Relaxed structures: Hg0.5Cd0.5Te/Hg0.5Zn0.25Mg0.25Te on CdTe(001)

Each layer is strained to the substrate's lattice, and an alloy is one quasirandom cell.

Bulk Hg0.5Zn0.25Mg0.25Te, strained in its (001) plane (8 Hg, 4 Mg, 16 Te and 4 Zn atoms), relaxed in r2SCAN+rVV10:
32
Lattice="9.232 0 0 0 9.232 0 0 0 12.4511" pbc="T T T"
Hg 9.182 4.698 0.738
Hg 4.653 9.156 0.735
Hg 9.198 9.161 0.729
Mg 4.616 4.673 0.755
Te 2.317 4.613 2.314
Te 2.309 9.223 2.304
Te 6.872 4.747 2.413
Te 6.927 9.131 2.415
Hg 2.342 2.285 3.942
Hg 6.892 2.312 3.933
Hg 2.345 6.93 3.933
Zn 6.902 6.949 3.925
Te 9.126 6.897 5.377
Te 0.001 2.332 5.536
Te 4.731 7.005 5.482
Te 4.615 2.206 5.646
Mg 4.622 4.664 7.029
Mg 9.218 4.675 7.043
Zn 4.646 9.159 7.047
Hg 9.206 9.17 7.052
Te 2.415 9.12 8.532
Te 2.31 4.742 8.573
Te 6.918 4.694 8.614
Te 6.813 9.15 8.604
Hg 2.348 2.292 10.074
Mg 6.922 2.307 10.081
Zn 2.335 6.947 10.064
Zn 6.896 6.929 10.062
Te 9.229 6.94 11.433
Te 4.615 6.887 11.496
Te 9.215 2.308 11.64
Te 4.673 2.338 11.696

A superlattice of the two layers (12 Cd, 26 Hg, 5 Mg, 48 Te and 5 Zn atoms), relaxed in r2SCAN:
96
Lattice="9.232 0 0 0 9.232 0 0 0 38.2897" pbc="T T T"
Hg 9.212 9.215 0.841
Cd 4.639 4.646 0.86
Cd 9.214 4.643 0.859
Cd 4.636 9.214 0.85
Te 2.31 4.634 2.452
Te 6.927 4.625 2.507
Te 2.308 9.218 2.45
Te 6.92 9.228 2.504
Hg 2.308 2.307 4.076
Hg 6.923 2.306 4.125
Hg 2.307 6.927 4.112
Cd 6.924 6.927 4.133
Te 0.013 2.307 5.734
Te 4.601 2.309 5.739
Te 0.003 6.925 5.747
Te 4.613 6.92 5.749
Hg 0.004 0.005 7.371
Hg 4.611 0.003 7.372
Hg 0.003 4.61 7.37
Cd 4.611 4.611 7.37
Te 2.311 4.619 9.006
Te 6.917 4.613 9.002
Te 2.307 9.227 9.009
Te 6.924 9.229 9.005
Hg 2.308 2.306 10.631
Cd 6.923 2.304 10.622
Cd 2.306 6.923 10.635
Cd 6.92 6.92 10.63
Te 4.622 2.301 12.26
Te 9.226 2.304 12.254
Te 4.612 6.924 12.264
Te 9.23 6.917 12.257
Cd 4.609 0 13.891
Cd 0.002 4.608 13.882
Cd 4.612 4.609 13.88
Hg 9.231 9.23 13.893
Te 2.308 0.016 15.53
Te 6.914 0.003 15.517
Te 2.307 4.59 15.507
Te 6.923 4.61 15.494
Hg 2.316 6.913 17.114
Cd 6.917 6.916 17.115
Hg 2.306 2.31 17.198
Hg 6.918 2.313 17.152
Te 9.226 6.913 18.74
Te 4.633 2.325 18.812
Te 9.207 2.318 18.802
Te 4.624 6.872 18.757
Mg 4.629 4.62 20.387
Hg 9.177 4.643 20.427
Hg 4.651 9.191 20.372
Hg 9.188 9.205 20.384
Te 2.308 0.011 21.946
Te 2.339 4.589 21.954
Te 6.856 4.727 22.064
Te 6.916 9.149 22.061
Hg 2.349 6.927 23.542
Zn 6.898 6.949 23.547
Hg 2.348 2.288 23.605
Hg 6.89 2.316 23.598
Te 9.125 6.887 24.991
Te 4.73 6.997 25.104
Te 0.003 2.337 25.184
Te 4.617 2.208 25.297
Mg 4.637 4.664 26.653
Mg 9.211 4.681 26.672
Zn 4.643 9.15 26.66
Hg 9.204 9.158 26.666
Te 2.417 9.12 28.141
Te 2.315 4.743 28.173
Te 6.918 4.696 28.232
Te 6.808 9.15 28.211
Hg 2.352 2.294 29.68
Mg 6.906 2.304 29.674
Zn 2.341 6.945 29.659
Zn 6.892 6.936 29.666
Te -0.001 6.955 31.005
Te 4.615 6.884 31.096
Te 9.204 2.301 31.218
Te 4.677 2.339 31.305
Hg 9.185 4.707 32.731
Mg 4.63 4.676 32.801
Hg 4.652 9.146 32.788
Hg 9.195 9.16 32.766
Te 2.306 4.644 34.311
Te 2.301 9.218 34.349
Te 6.903 4.771 34.419
Te 6.934 9.12 34.463
Hg 2.311 2.322 35.921
Hg 6.926 2.341 35.913
Hg 2.319 6.922 35.981
Zn 6.941 6.935 35.974
Te 0.001 2.322 37.547
Te 4.74 6.926 37.481
Te 9.132 6.92 37.479
Te 4.617 2.319 37.554
